Relaxed structures: Cs2HgSnTe4

In Cs2HgSnTe4, one Hg atom in 4 was replaced by In or Au. All runs used one cell of 32 atoms, in which the atoms and the lattice relaxed.

Cs2HgSnTe4 (I-42m), relaxed in r2SCAN:
{"group": "I-42m", "cell": {"a": 9.238, "c": 7.625}, "sites": [["Cs", "4c", 0, 0.5, 0], ["Hg", "2a", 0, 0, 0], ["Sn", "2b", 0, 0, 0.5], ["Te", "8i", 0.1619, 0.1619, 0.7374]]}

Cs2HgSnTe4 (I-42m), relaxed in r2SCAN+D3(BJ):
{"group": "I-42m", "cell": {"a": 9.114, "c": 7.56}, "sites": [["Cs", "4c", 0, 0.5, 0], ["Hg", "2a", 0, 0, 0], ["Sn", "2b", 0, 0, 0.5], ["Te", "8i", 0.1644, 0.1644, 0.738]]}

In substituting for Hg in Cs2HgSnTe4 (I-42m), 1 in 4, relaxed in r2SCAN:
{"group": "I-4m2", "cell": {"a": 13.057, "c": 15.179}, "sites": [["Cs", "8g", 0.245, 0.245, 0.5], ["Cs", "8h", 0.2492, 0.2508, 0.75], ["Hg", "2b", 0, 0, 0.5], ["Hg", "2c", 0, 0.5, 0.25], ["Hg", "2d", 0, 0.5, 0.75], ["In", "2a", 0, 0, 0], ["Sn", "4e", 0, 0, 0.2492], ["Sn", "4f", 0, 0.5, 0.001], ["Te", "8i", 0, 0.1636, 0.632], ["Te", "8i", 0, 0.1638, 0.1245], ["Te", "8i", 0, 0.3359, 0.3796], ["Te", "8i", 0, 0.336, 0.882]]}

In substituting for Hg in Cs2HgSnTe4 (I-42m), 1 in 4, relaxed in PBEsol:
{"group": "I-4m2", "cell": {"a": 12.732, "c": 14.903}, "sites": [["Cs", "8g", 0.2456, 0.2456, 0.5], ["Cs", "8h", 0.2494, 0.2506, 0.75], ["Hg", "2b", 0, 0, 0.5], ["Hg", "2c", 0, 0.5, 0.25], ["Hg", "2d", 0, 0.5, 0.75], ["In", "2a", 0, 0, 0], ["Sn", "4e", 0, 0, 0.2495], ["Sn", "4f", 0, 0.5, 0.0011], ["Te", "8i", 0, 0.1681, 0.6304], ["Te", "8i", 0, 0.1689, 0.1242], ["Te", "8i", 0, 0.3311, 0.3786], ["Te", "8i", 0, 0.3313, 0.8808]]}

In substituting for Hg in Cs2HgSnTe4 (I-42m), 1 in 4, relaxed in r2SCAN+D3(BJ):
{"group": "I-4m2", "cell": {"a": 12.887, "c": 15.054}, "sites": [["Cs", "8g", 0.2455, 0.2455, 0.5], ["Cs", "8h", 0.2494, 0.2506, 0.75], ["Hg", "2b", 0, 0, 0.5], ["Hg", "2c", 0, 0.5, 0.25], ["Hg", "2d", 0, 0.5, 0.75], ["In", "2a", 0, 0, 0], ["Sn", "4e", 0, 0, 0.2495], ["Sn", "4f", 0, 0.5, 0.001], ["Te", "8i", 0, 0.166, 0.6316], ["Te", "8i", 0, 0.1661, 0.1246], ["Te", "8i", 0, 0.3335, 0.3795], ["Te", "8i", 0, 0.3336, 0.8817]]}

Au substituting for Hg in Cs2HgSnTe4 (I-42m), 1 in 4, spin-polarized, relaxed in r2SCAN:
{"group": "I-4m2", "cell": {"a": 13.013, "c": 15.298}, "sites": [["Au", "2a", 0, 0, 0], ["Cs", "8g", 0.2479, 0.2479, 0], ["Cs", "8h", 0.2496, 0.2504, 0.25], ["Hg", "2b", 0, 0, 0.5], ["Hg", "2c", 0, 0.5, 0.25], ["Hg", "2d", 0, 0.5, 0.75], ["Sn", "4e", 0, 0, 0.2534], ["Sn", "4f", 0, 0.5, 0.5007], ["Te", "8i", 0, 0.1541, 0.1276], ["Te", "8i", 0, 0.1635, 0.6296], ["Te", "8i", 0, 0.3377, 0.8808], ["Te", "8i", 0, 0.338, 0.3813]]}

Au substituting for Hg in Cs2HgSnTe4 (I-42m), 1 in 4, spin-polarized, relaxed in PBEsol:
{"group": "I-4m2", "cell": {"a": 12.676, "c": 15.039}, "sites": [["Au", "2a", 0, 0, 0], ["Cs", "8g", 0.2478, 0.2478, 0], ["Cs", "8h", 0.2488, 0.2512, 0.25], ["Hg", "2b", 0, 0, 0.5], ["Hg", "2c", 0, 0.5, 0.25], ["Hg", "2d", 0, 0.5, 0.75], ["Sn", "4e", 0, 0, 0.2537], ["Sn", "4f", 0, 0.5, 0.5014], ["Te", "8i", 0, 0.1583, 0.1263], ["Te", "8i", 0, 0.1684, 0.6281], ["Te", "8i", 0, 0.3327, 0.879], ["Te", "8i", 0, 0.3337, 0.3803]]}

Au substituting for Hg in Cs2HgSnTe4 (I-42m), 1 in 4, spin-polarized, relaxed in r2SCAN+D3(BJ):
{"group": "I-4m2", "cell": {"a": 12.837, "c": 15.168}, "sites": [["Au", "2a", 0, 0, 0], ["Cs", "8g", 0.2481, 0.2481, 0], ["Cs", "8h", 0.2495, 0.2505, 0.25], ["Hg", "2b", 0, 0, 0.5], ["Hg", "2c", 0, 0.5, 0.25], ["Hg", "2d", 0, 0.5, 0.75], ["Sn", "4e", 0, 0, 0.2535], ["Sn", "4f", 0, 0.5, 0.5008], ["Te", "8i", 0, 0.1567, 0.1275], ["Te", "8i", 0, 0.166, 0.6293], ["Te", "8i", 0, 0.3352, 0.8805], ["Te", "8i", 0, 0.3356, 0.381]]}
